Relaxed surfaces of Cu2CdO4 (I41/a)

Miller indices refer to the conventional cell with roughly a = 5.7 Å, c = 9.4 Å. A slab's termination, or an adsorbate's site, needn't be the most stable one. Unless it was free, the lattice is the bulk crystal's, which may come from another functional.

A (110) slab (8 Cd, 16 Cu and 32 O atoms), relaxed in r2SCAN:
56
Lattice="6.1505 0 0 1.9285 12.1489 0 0 0 22.3673" pbc="T T F"
O 7.357 9.292 6.791
Cu 2.694 8.448 7.163
O 4.427 8.65 7.359
O 1.402 2.838 7.491
O 2.719 2.897 7.462
Cu 6.243 8.043 7.458
Cd 7.672 10.948 8.305
O 4.532 4.444 8.389
Cd 6.743 4.651 8.412
O 5.819 6.65 8.596
O 5.526 10.589 8.643
O 4.74 0.692 8.804
Cu 4.065 6.079 9.043
Cu 3.606 2.991 9.082
Cu 3.061 0.071 9.212
Cu 4.635 9.095 9.154
O 2.383 5.503 9.574
O 3.283 11.589 9.594
O 3.567 7.704 9.732
O 2.543 1.688 9.832
Cd 6.359 1.488 10.253
Cd 1.272 7.583 10.302
O 1.661 9.862 10.524
O 0.747 3.793 10.551
O 4.536 3.01 10.683
O 5.437 9.055 10.8
Cu 2.297 4.554 11.186
Cu 5.352 4.562 11.169
Cu 3.189 10.632 11.181
Cu 6.284 10.624 11.198
O 6.2 6.132 11.567
O 5.172 0.028 11.685
O 3.824 5.324 11.844
O 4.739 11.393 11.816
Cd 3.349 1.55 12.114
Cd 4.214 7.603 12.065
O 1.014 1.35 12.535
O 1.919 7.482 12.635
O 2.203 3.597 12.774
O 3.103 9.684 12.793
Cu 0.496 2.966 13.155
Cu 7.001 6.091 13.214
Cu 6.102 0.047 13.285
Cu 7.571 9.107 13.325
O 4.968 2.345 13.564
O 6.11 4.597 13.724
O 5.817 8.536 13.772
Cd 4.893 10.536 13.956
O 7.104 10.742 13.978
Cd 3.964 4.238 14.062
O 0.838 0.14 14.906
O 2.156 0.2 14.876
Cu 5.394 7.143 14.909
O 1.059 6.536 15.008
Cu 2.792 6.739 15.204
O 4.279 5.894 15.576

A (110) slab with OH added as an adsorbate (8 Cd, 16 Cu, 1 H and 33 O atoms), relaxed in r2SCAN with the first 32 atoms held:
58
Lattice="6.1505 0 0 1.9285 12.1489 0 0 0 22.3673" pbc="T T F"
O 7.337 9.305 5.524
Cu 2.69 8.489 5.892
O 4.42 8.656 6.116
O 1.467 2.891 6.16
O 2.779 2.875 6.178
Cu 6.24 8.048 6.206
O 4.556 4.444 7.143
Cd 7.667 10.948 7.05
Cd 6.767 4.651 7.166
O 5.834 6.652 7.352
O 5.521 10.593 7.4
O 4.739 0.695 7.558
Cu 3.62 2.994 7.822
Cu 4.082 6.078 7.799
Cu 4.634 9.094 7.909
Cu 3.056 0.077 7.958
O 2.401 5.493 8.33
O 3.277 11.6 8.34
O 3.575 7.699 8.489
O 2.538 1.699 8.566
Cd 6.358 1.485 9.015
Cd 1.274 7.582 9.044
O 0.751 3.79 9.303
O 1.658 9.864 9.265
O 4.532 3.011 9.431
O 5.433 9.056 9.556
Cu 2.303 4.55 9.942
Cu 5.354 4.562 9.919
Cu 3.183 10.636 9.925
Cu 6.282 10.624 9.948
O 6.203 6.13 10.311
O 5.176 0.026 10.436
O 3.828 5.317 10.591
O 4.735 11.379 10.595
Cd 4.234 7.581 10.806
Cd 3.333 1.543 10.872
O 0.993 1.349 11.32
O 1.954 7.452 11.389
O 2.179 3.595 11.527
O 3.111 9.667 11.493
Cu 6.617 2.974 11.917
Cu 6.078 0.029 12.04
Cu 6.983 6.094 11.978
Cu 7.592 9.097 12.007
O 4.931 2.375 12.324
O 5.902 8.483 12.412
O 6.075 4.608 12.47
O 7.069 10.715 12.683
Cd 3.917 4.283 12.821
Cd 4.829 10.395 12.79
O 0.781 0.096 13.681
O 2.09 0.109 13.681
O 1.038 6.505 13.779
Cu 5.438 7.284 13.777
O 4.043 6.035 14.085
Cu 2.641 7.249 14.061
O 3.952 8.676 14.3
H 4.001 8.916 15.233

A (110) slab with OH added as an adsorbate (8 Cd, 16 Cu, 1 H and 33 O atoms), relaxed in r2SCAN with the first 32 atoms held:
58
Lattice="6.1505 0 0 1.9285 12.1489 0 0 0 22.3673" pbc="T T F"
O 7.337 9.305 5.524
Cu 2.69 8.489 5.892
O 4.42 8.656 6.116
O 1.467 2.891 6.16
O 2.779 2.875 6.178
Cu 6.24 8.048 6.206
O 4.556 4.444 7.143
Cd 7.667 10.948 7.05
Cd 6.767 4.651 7.166
O 5.834 6.652 7.352
O 5.521 10.593 7.4
O 4.739 0.695 7.558
Cu 3.62 2.994 7.822
Cu 4.082 6.078 7.799
Cu 4.634 9.094 7.909
Cu 3.056 0.077 7.958
O 2.401 5.493 8.33
O 3.277 11.6 8.34
O 3.575 7.699 8.489
O 2.538 1.699 8.566
Cd 6.358 1.485 9.015
Cd 1.274 7.582 9.044
O 0.751 3.79 9.303
O 1.658 9.864 9.265
O 4.532 3.011 9.431
O 5.433 9.056 9.556
Cu 2.303 4.55 9.942
Cu 5.354 4.562 9.919
Cu 3.183 10.636 9.925
Cu 6.282 10.624 9.948
O 6.203 6.13 10.311
O 5.176 0.026 10.436
O 3.83 5.321 10.583
O 4.735 11.371 10.61
Cd 4.262 7.585 10.82
Cd 3.323 1.545 10.891
O 0.956 1.368 11.343
O 1.989 7.458 11.308
O 2.171 3.605 11.534
O 3.095 9.68 11.493
Cu 6.601 3.003 11.947
Cu 7.101 6.081 11.93
Cu 6.065 0.012 12.043
Cu 7.58 9.066 11.996
O 4.903 2.44 12.346
O 5.886 8.382 12.448
O 6.118 4.663 12.522
O 7.047 10.677 12.674
Cd 3.91 4.371 12.784
Cd 4.829 10.327 12.841
O 2.093 0.117 13.636
O 0.787 0.065 13.673
O 1.3 6.553 13.721
Cu 5.663 7 13.726
O 4.043 6.255 13.942
Cu 2.734 7.556 14.069
O 3.79 9.057 14.44
H 3.353 9.641 15.071

A (110) slab (8 Cd, 16 Cu and 32 O atoms), relaxed in r2SCAN with the first 32 atoms held:
56
Lattice="6.1505 0 0 1.9285 12.1489 0 0 0 22.3673" pbc="T T F"
O 7.337 9.305 5.524
Cu 2.69 8.489 5.892
O 4.42 8.656 6.116
O 1.467 2.891 6.16
O 2.779 2.875 6.178
Cu 6.24 8.048 6.206
O 4.556 4.444 7.143
Cd 7.667 10.948 7.05
Cd 6.767 4.651 7.166
O 5.834 6.652 7.352
O 5.521 10.593 7.4
O 4.739 0.695 7.558
Cu 3.62 2.994 7.822
Cu 4.082 6.078 7.799
Cu 4.634 9.094 7.909
Cu 3.056 0.077 7.958
O 2.401 5.493 8.33
O 3.277 11.6 8.34
O 3.575 7.699 8.489
O 2.538 1.699 8.566
Cd 6.358 1.485 9.015
Cd 1.274 7.582 9.044
O 0.751 3.79 9.303
O 1.658 9.864 9.265
O 4.532 3.011 9.431
O 5.433 9.056 9.556
Cu 2.303 4.55 9.942
Cu 5.354 4.562 9.919
Cu 3.183 10.636 9.925
Cu 6.282 10.624 9.948
O 6.203 6.13 10.311
O 5.176 0.026 10.436
O 3.828 5.322 10.603
O 4.735 11.397 10.565
Cd 4.214 7.604 10.827
Cd 3.35 1.553 10.852
O 1.021 1.338 11.303
O 1.91 7.49 11.375
O 2.209 3.586 11.527
O 3.085 9.691 11.537
Cu 0.502 2.96 11.91
Cu 6.087 0.043 12.045
Cu 7.004 6.093 11.959
Cu 7.554 9.109 12.068
O 4.969 2.342 12.31
O 6.116 4.593 12.467
O 5.804 8.536 12.518
Cd 4.867 10.536 12.7
O 7.079 10.744 12.722
Cd 3.97 4.24 12.818
O 2.083 0.14 13.716
O 0.771 0.167 13.692
O 1.07 6.531 13.749
Cu 5.396 7.138 13.661
Cu 2.801 6.697 13.977
O 4.303 5.879 14.347

A (110) slab (8 Cd, 16 Cu and 32 O atoms), relaxed in HSE06+D4 with the first 32 atoms held:
56
Lattice="6.1505 0 0 1.9285 12.1489 0 0 0 22.3673" pbc="T T F"
O 7.337 9.305 5.524
Cu 2.69 8.489 5.892
O 4.42 8.656 6.116
O 1.467 2.891 6.16
O 2.779 2.875 6.178
Cu 6.24 8.048 6.206
O 4.556 4.444 7.143
Cd 7.667 10.948 7.05
Cd 6.767 4.651 7.166
O 5.834 6.652 7.352
O 5.521 10.593 7.4
O 4.739 0.695 7.558
Cu 3.62 2.994 7.822
Cu 4.082 6.078 7.799
Cu 4.634 9.094 7.909
Cu 3.056 0.077 7.958
O 2.401 5.493 8.33
O 3.277 11.6 8.34
O 3.575 7.699 8.489
O 2.538 1.699 8.566
Cd 6.358 1.485 9.015
Cd 1.274 7.582 9.044
O 0.751 3.79 9.303
O 1.658 9.864 9.265
O 4.532 3.011 9.431
O 5.433 9.056 9.556
Cu 2.303 4.55 9.942
Cu 5.354 4.562 9.919
Cu 3.183 10.636 9.925
Cu 6.282 10.624 9.948
O 6.203 6.13 10.311
O 5.176 0.026 10.436
O 4.736 11.379 10.548
O 3.826 5.32 10.57
Cd 3.357 1.552 10.841
Cd 4.208 7.599 10.788
O 1.021 1.346 11.301
O 1.916 7.47 11.385
O 2.206 3.608 11.507
O 3.086 9.674 11.508
Cu 0.504 2.961 11.889
Cu 6.99 6.088 11.939
Cu 6.102 0.043 12.032
Cu 7.569 9.095 12.041
O 4.987 2.352 12.286
O 6.097 4.602 12.397
O 5.83 8.536 12.494
Cd 4.889 10.531 12.694
O 7.1 10.718 12.665
Cd 3.973 4.209 12.808
O 2.105 0.129 13.649
Cu 5.384 7.151 13.635
O 0.794 0.151 13.652
O 1.033 6.497 13.723
Cu 2.774 6.789 13.94
O 4.255 5.899 14.251

A (110) slab with OH added as an adsorbate (8 Cd, 16 Cu, 1 H and 33 O atoms), relaxed in HSE06+D4 with the first 32 atoms held:
58
Lattice="6.1505 0 0 1.9285 12.1489 0 0 0 22.3673" pbc="T T F"
O 7.337 9.305 5.524
Cu 2.69 8.489 5.892
O 4.42 8.656 6.116
O 1.467 2.891 6.16
O 2.779 2.875 6.178
Cu 6.24 8.048 6.206
O 4.556 4.444 7.143
Cd 7.667 10.948 7.05
Cd 6.767 4.651 7.166
O 5.834 6.652 7.352
O 5.521 10.593 7.4
O 4.739 0.695 7.558
Cu 3.62 2.994 7.822
Cu 4.082 6.078 7.799
Cu 4.634 9.094 7.909
Cu 3.056 0.077 7.958
O 2.401 5.493 8.33
O 3.277 11.6 8.34
O 3.575 7.699 8.489
O 2.538 1.699 8.566
Cd 6.358 1.485 9.015
Cd 1.274 7.582 9.044
O 0.751 3.79 9.303
O 1.658 9.864 9.265
O 4.532 3.011 9.431
O 5.433 9.056 9.556
Cu 2.303 4.55 9.942
Cu 5.354 4.562 9.919
Cu 3.183 10.636 9.925
Cu 6.282 10.624 9.948
O 6.203 6.13 10.311
O 5.176 0.026 10.436
O 3.826 5.316 10.558
O 4.736 11.367 10.574
Cd 4.231 7.575 10.792
Cd 3.344 1.55 10.854
O 0.993 1.337 11.333
O 1.949 7.448 11.386
O 2.187 3.595 11.497
O 3.099 9.664 11.469
Cu 0.476 2.966 11.895
Cu 6.068 0.022 12.027
Cu 6.974 6.093 11.955
Cu 7.591 9.085 11.98
O 4.953 2.377 12.302
O 6.073 4.608 12.392
O 5.92 8.475 12.392
O 7.059 10.699 12.618
Cd 3.932 4.256 12.823
Cd 4.825 10.367 12.768
O 2.031 0.037 13.7
O 0.741 0.089 13.672
O 7.17 6.471 13.747
Cu 5.44 7.277 13.779
O 4.05 5.995 14.061
Cu 2.632 7.195 14.06
O 3.945 8.64 14.273
H 3.988 8.907 15.196
